Relaxed crystal structures

Ge4TeO11 (P-1), relaxed in r2SCAN:
{"group": "P-1", "cell": {"a": 13.411, "b": 4.551, "c": 5.233, "alpha": 90.39, "beta": 81.63, "gamma": 80.56}, "sites": [["Ge", "1a", 0, 0, 0], ["Ge", "1g", 0, 0.5, 0.5], ["Ge", "2i", 0.182, 0.9149, 0.6327], ["Ge", "2i", 0.1814, 0.4119, 0.1262], ["Te", "2i", 0.3778, 0.8235, 0.2547], ["Ge", "2i", 0.3725, 0.2995, 0.7568], ["O", "2i", 0.0528, 0.2931, 0.1856], ["O", "2i", 0.0527, 0.1546, 0.6862], ["O", "2i", 0.1292, 0.6167, 0.4436], ["O", "2i", 0.1291, 0.7572, 0.9443], ["O", "2i", 0.2333, 0.214, 0.813], ["O", "2i", 0.2323, 0.0576, 0.3118], ["O", "2i", 0.3138, 0.5222, 0.0772], ["O", "2i", 0.3124, 0.6663, 0.5795], ["O", "2i", 0.409, 0.1376, 0.4379], ["O", "2i", 0.4093, 0.9659, 0.9304], ["O", "2i", 0.5034, 0.5772, 0.2484]]}

MgSb4O11 (C2), relaxed in r2SCAN:
{"group": "C2", "cell": {"a": 28.706, "b": 4.775, "c": 5.52, "beta": 104.82}, "sites": [["Mg", "4c", 0.8456, 0, 0.0746], ["Sb", "4c", 0.7501, -0.0201, 0.2436], ["Sb", "4c", 0.8454, 0.4944, 0.5706], ["Sb", "4c", 0.9386, 0.0184, 0.8809], ["Sb", "4c", 0.9388, 0.5031, 0.3682], ["O", "4c", 0.7766, 0.2999, 0.4861], ["O", "4c", 0.7758, 0.1725, 0.9911], ["O", "4c", 0.8135, 0.6615, 0.8181], ["O", "4c", 0.8136, 0.8069, 0.3352], ["O", "4c", 0.8678, 0.3519, 0.2923], ["O", "4c", 0.8683, 0.1747, 0.7873], ["O", "4c", 0.9078, 0.6987, 0.6372], ["O", "4c", 0.9104, 0.8199, 0.1354], ["O", "4c", 0.9552, 0.3389, 0.0896], ["O", "4c", 0.9533, 0.1846, 0.592], ["O", "2a", 0, 0.8363, 0], ["O", "2b", 0, 0.6831, 0.5]]}

MgTa4O11 (C2), relaxed in r2SCAN:
{"group": "C2", "cell": {"a": 28.653, "b": 4.827, "c": 5.597, "beta": 104.2}, "sites": [["Mg", "4c", 0.8439, 0, 0.07], ["Ta", "4c", 0.751, -0.0012, 0.2419], ["Ta", "4c", 0.8447, 0.4896, 0.5738], ["Ta", "4c", 0.9378, 0.0096, 0.8692], ["Ta", "4c", 0.937, 0.5123, 0.3558], ["O", "4c", 0.7768, 0.3068, 0.492], ["O", "4c", 0.7748, 0.1953, 0.995], ["O", "4c", 0.8131, 0.6736, 0.8186], ["O", "4c", 0.8118, 0.8096, 0.3407], ["O", "4c", 0.8673, 0.3422, 0.3049], ["O", "4c", 0.8686, 0.1906, 0.7933], ["O", "4c", 0.9056, 0.6976, 0.646], ["O", "4c", 0.9094, 0.8133, 0.1423], ["O", "4c", 0.9523, 0.3064, 0.1098], ["O", "4c", 0.9503, 0.2063, 0.6103], ["O", "2a", 0, 0.8511, 0], ["O", "2b", 0, 0.6551, 0.5]]}

Si4TeO11 (R-3c), relaxed in r2SCAN:
{"group": "R-3c", "cell": {"a": 8.344, "c": 39.88}, "sites": [["Te", "12c", 0, 0, 0.1579], ["Si", "12c", 0, 0, 0.0395], ["Si", "36f", 0.3733, 0.0413, 0.1196], ["O", "36f", 0.213, 0.0888, 0.1301], ["O", "36f", 0.5378, 0.1176, 0.1478], ["O", "36f", 0.2851, 0.8211, 0.1149], ["O", "18e", 0.7951, 0, 0.25], ["O", "6b", 0, 0, 0]]}

Ge4WO11 (P-1), relaxed in r2SCAN:
{"group": "P-1", "cell": {"a": 13.513, "b": 4.524, "c": 5.24, "alpha": 90.15, "beta": 81.72, "gamma": 80.42}, "sites": [["Ge", "1a", 0, 0, 0], ["Ge", "1g", 0, 0.5, 0.5], ["Ge", "2i", 0.1801, 0.9142, 0.6277], ["Ge", "2i", 0.1809, 0.4049, 0.1332], ["W", "2i", 0.3837, 0.8175, 0.2502], ["Ge", "2i", 0.3605, 0.3258, 0.7554], ["O", "2i", 0.0526, 0.2915, 0.1872], ["O", "2i", 0.0524, 0.1572, 0.6872], ["O", "2i", 0.1281, 0.6194, 0.4436], ["O", "2i", 0.1287, 0.755, 0.9433], ["O", "2i", 0.232, 0.209, 0.815], ["O", "2i", 0.2329, 0.0627, 0.3165], ["O", "2i", 0.3116, 0.5264, 0.08], ["O", "2i", 0.3104, 0.6631, 0.5788], ["O", "2i", 0.4065, 0.1162, 0.452], ["O", "2i", 0.4034, 0.9908, 0.9479], ["O", "2i", 0.5068, 0.5878, 0.2481]]}

Ge4MoO11 (P-1), relaxed in r2SCAN:
{"group": "P-1", "cell": {"a": 13.51, "b": 4.521, "c": 5.239, "alpha": 90.15, "beta": 81.68, "gamma": 80.49}, "sites": [["Ge", "1a", 0, 0, 0], ["Ge", "1g", 0, 0.5, 0.5], ["Ge", "2i", 0.1802, 0.9146, 0.6261], ["Ge", "2i", 0.181, 0.4056, 0.134], ["Mo", "2i", 0.3852, 0.8207, 0.2489], ["Ge", "2i", 0.359, 0.3316, 0.7553], ["O", "2i", 0.0526, 0.2916, 0.1873], ["O", "2i", 0.0526, 0.1579, 0.6873], ["O", "2i", 0.128, 0.6206, 0.4434], ["O", "2i", 0.1288, 0.7552, 0.9427], ["O", "2i", 0.2323, 0.2086, 0.8151], ["O", "2i", 0.233, 0.0652, 0.3166], ["O", "2i", 0.3118, 0.5268, 0.0796], ["O", "2i", 0.3104, 0.6647, 0.5783], ["O", "2i", 0.4071, 0.1156, 0.4522], ["O", "2i", 0.4036, 0.9911, 0.9487], ["O", "2i", 0.5066, 0.5881, 0.2485]]}

Ge4MoO11 (P-1), relaxed in PBEsol:
{"group": "P-1", "cell": {"a": 13.534, "b": 4.538, "c": 5.252, "alpha": 90.19, "beta": 81.72, "gamma": 80.52}, "sites": [["Ge", "1a", 0, 0, 0], ["Ge", "1g", 0, 0.5, 0.5], ["Ge", "2i", 0.1806, 0.9149, 0.6258], ["Ge", "2i", 0.1817, 0.4057, 0.1332], ["Mo", "2i", 0.3845, 0.8222, 0.2487], ["Ge", "2i", 0.3601, 0.3322, 0.7538], ["O", "2i", 0.0527, 0.2929, 0.1864], ["O", "2i", 0.0525, 0.1567, 0.6863], ["O", "2i", 0.1285, 0.6193, 0.4436], ["O", "2i", 0.1293, 0.7567, 0.9428], ["O", "2i", 0.2326, 0.2111, 0.8129], ["O", "2i", 0.2339, 0.063, 0.3145], ["O", "2i", 0.3126, 0.5277, 0.0792], ["O", "2i", 0.3111, 0.6664, 0.5762], ["O", "2i", 0.408, 0.1164, 0.4502], ["O", "2i", 0.4035, 0.9921, 0.9486], ["O", "2i", 0.5056, 0.5881, 0.2486]]}

Sn4WO11 (P-1), relaxed in PBEsol:
{"group": "P-1", "cell": {"a": 14.477, "b": 4.821, "c": 5.632, "alpha": 90.44, "beta": 83.13, "gamma": 81.17}, "sites": [["Sn", "1a", 0, 0, 0], ["Sn", "1g", 0, 0.5, 0.5], ["Sn", "2i", 0.1871, 0.9174, 0.623], ["Sn", "2i", 0.1885, 0.4133, 0.1267], ["W", "2i", 0.3818, 0.8376, 0.2457], ["Sn", "2i", 0.3727, 0.3393, 0.7457], ["O", "2i", 0.0562, 0.2918, 0.1831], ["O", "2i", 0.0548, 0.1569, 0.6826], ["O", "2i", 0.1321, 0.6209, 0.4424], ["O", "2i", 0.1329, 0.7585, 0.941], ["O", "2i", 0.2401, 0.2222, 0.8009], ["O", "2i", 0.2438, 0.0578, 0.3007], ["O", "2i", 0.32, 0.5523, 0.0731], ["O", "2i", 0.3194, 0.6706, 0.5522], ["O", "2i", 0.411, 0.1047, 0.4392], ["O", "2i", 0.4043, 1.0008, 0.9656], ["O", "2i", 0.4914, 0.5961, 0.2502]]}

Sn4WO11 (P-1), relaxed in r2SCAN:
{"group": "P-1", "cell": {"a": 14.457, "b": 4.811, "c": 5.624, "alpha": 90.42, "beta": 83.03, "gamma": 81.16}, "sites": [["Sn", "1a", 0, 0, 0], ["Sn", "1g", 0, 0.5, 0.5], ["Sn", "2i", 0.1869, 0.9173, 0.6229], ["Sn", "2i", 0.1881, 0.4134, 0.1268], ["W", "2i", 0.3821, 0.837, 0.2451], ["Sn", "2i", 0.3722, 0.3386, 0.7462], ["O", "2i", 0.0561, 0.2902, 0.1838], ["O", "2i", 0.055, 0.1585, 0.6834], ["O", "2i", 0.1318, 0.6225, 0.4419], ["O", "2i", 0.1326, 0.7569, 0.9403], ["O", "2i", 0.2401, 0.2197, 0.8024], ["O", "2i", 0.2432, 0.0597, 0.3016], ["O", "2i", 0.3197, 0.5514, 0.0734], ["O", "2i", 0.3191, 0.6698, 0.554], ["O", "2i", 0.4104, 0.1043, 0.4394], ["O", "2i", 0.4046, -0.0009, 0.9646], ["O", "2i", 0.4918, 0.5968, 0.2502]]}

Sn4MoO11 (P-1), relaxed in r2SCAN:
{"group": "P-1", "cell": {"a": 14.441, "b": 4.811, "c": 5.628, "alpha": 90.45, "beta": 82.98, "gamma": 81.26}, "sites": [["Sn", "1a", 0, 0, 0], ["Sn", "1g", 0, 0.5, 0.5], ["Sn", "2i", 0.1871, 0.9185, 0.6216], ["Sn", "2i", 0.1882, 0.4151, 0.1273], ["Mo", "2i", 0.3836, 0.8418, 0.2442], ["Sn", "2i", 0.3711, 0.3451, 0.7465], ["O", "2i", 0.0563, 0.29, 0.1841], ["O", "2i", 0.0552, 0.1596, 0.6839], ["O", "2i", 0.1316, 0.6241, 0.4416], ["O", "2i", 0.1327, 0.7571, 0.9394], ["O", "2i", 0.2406, 0.2193, 0.8031], ["O", "2i", 0.2435, 0.0631, 0.3022], ["O", "2i", 0.3199, 0.5527, 0.0729], ["O", "2i", 0.3192, 0.6724, 0.5545], ["O", "2i", 0.4112, 0.1048, 0.4394], ["O", "2i", 0.4051, 1.0007, 0.9659], ["O", "2i", 0.4913, 0.5975, 0.2508]]}

Sn4WO11 (P21/c), relaxed in r2SCAN:
{"group": "P2_1/c", "cell": {"a": 5.621, "b": 4.811, "c": 28.437, "beta": 94.18}, "sites": [["Sn", "4e", 0.751, 0.7697, 0.7504], ["Sn", "4e", 0.4654, 0.7732, 0.8433], ["Sn", "4e", 0.9713, 0.2699, 0.8441], ["W", "4e", 0.1869, 0.7814, 0.9412], ["Sn", "4e", 0.6819, 0.2781, 0.936], ["O", "4e", 0.9623, 0.0859, 0.7781], ["O", "4e", 0.4603, 0.9537, 0.7775], ["O", "4e", 0.2569, 0.4535, 0.8156], ["O", "4e", 0.7571, 0.5882, 0.8165], ["O", "4e", 0.6724, 0.0994, 0.8699], ["O", "4e", 0.1727, 0.9411, 0.8717], ["O", "4e", 0.9831, 0.4677, 0.91], ["O", "4e", 0.4629, 0.5853, 0.9094], ["O", "4e", 0.3942, 0.0617, 0.955], ["O", "4e", 0.9167, 0.9545, 0.9524], ["O", "4e", 0.2476, 0.5929, 0.996]]}

Sn4WO11 (P-1), relaxed in r2SCAN:
{"group": "P-1", "cell": {"a": 14.528, "b": 4.749, "c": 5.681, "alpha": 89.55, "beta": 80.43, "gamma": 81.45}, "sites": [["Sn", "1a", 0, 0, 0], ["Sn", "1g", 0, 0.5, 0.5], ["Sn", "2i", 0.1862, 0.9138, 0.6036], ["Sn", "2i", 0.1871, 0.411, 0.0989], ["W", "2i", 0.3823, 0.8376, 0.8349], ["Sn", "2i", 0.3719, 0.3373, 0.3425], ["O", "2i", 0.062, 0.2532, 0.2026], ["O", "2i", 0.0623, 0.1898, 0.7027], ["O", "2i", 0.1242, 0.677, 0.3965], ["O", "2i", 0.1226, 0.7072, 0.8978], ["O", "2i", 0.2452, 0.1815, 0.366], ["O", "2i", 0.2473, 0.0856, 0.8667], ["O", "2i", 0.3154, 0.5707, 0.0722], ["O", "2i", 0.3148, 0.6499, 0.5925], ["O", "2i", 0.4133, 0.0891, 0.6071], ["O", "2i", 0.4078, 1.0131, 0.0857], ["O", "2i", 0.4912, 0.5892, 0.7568]]}
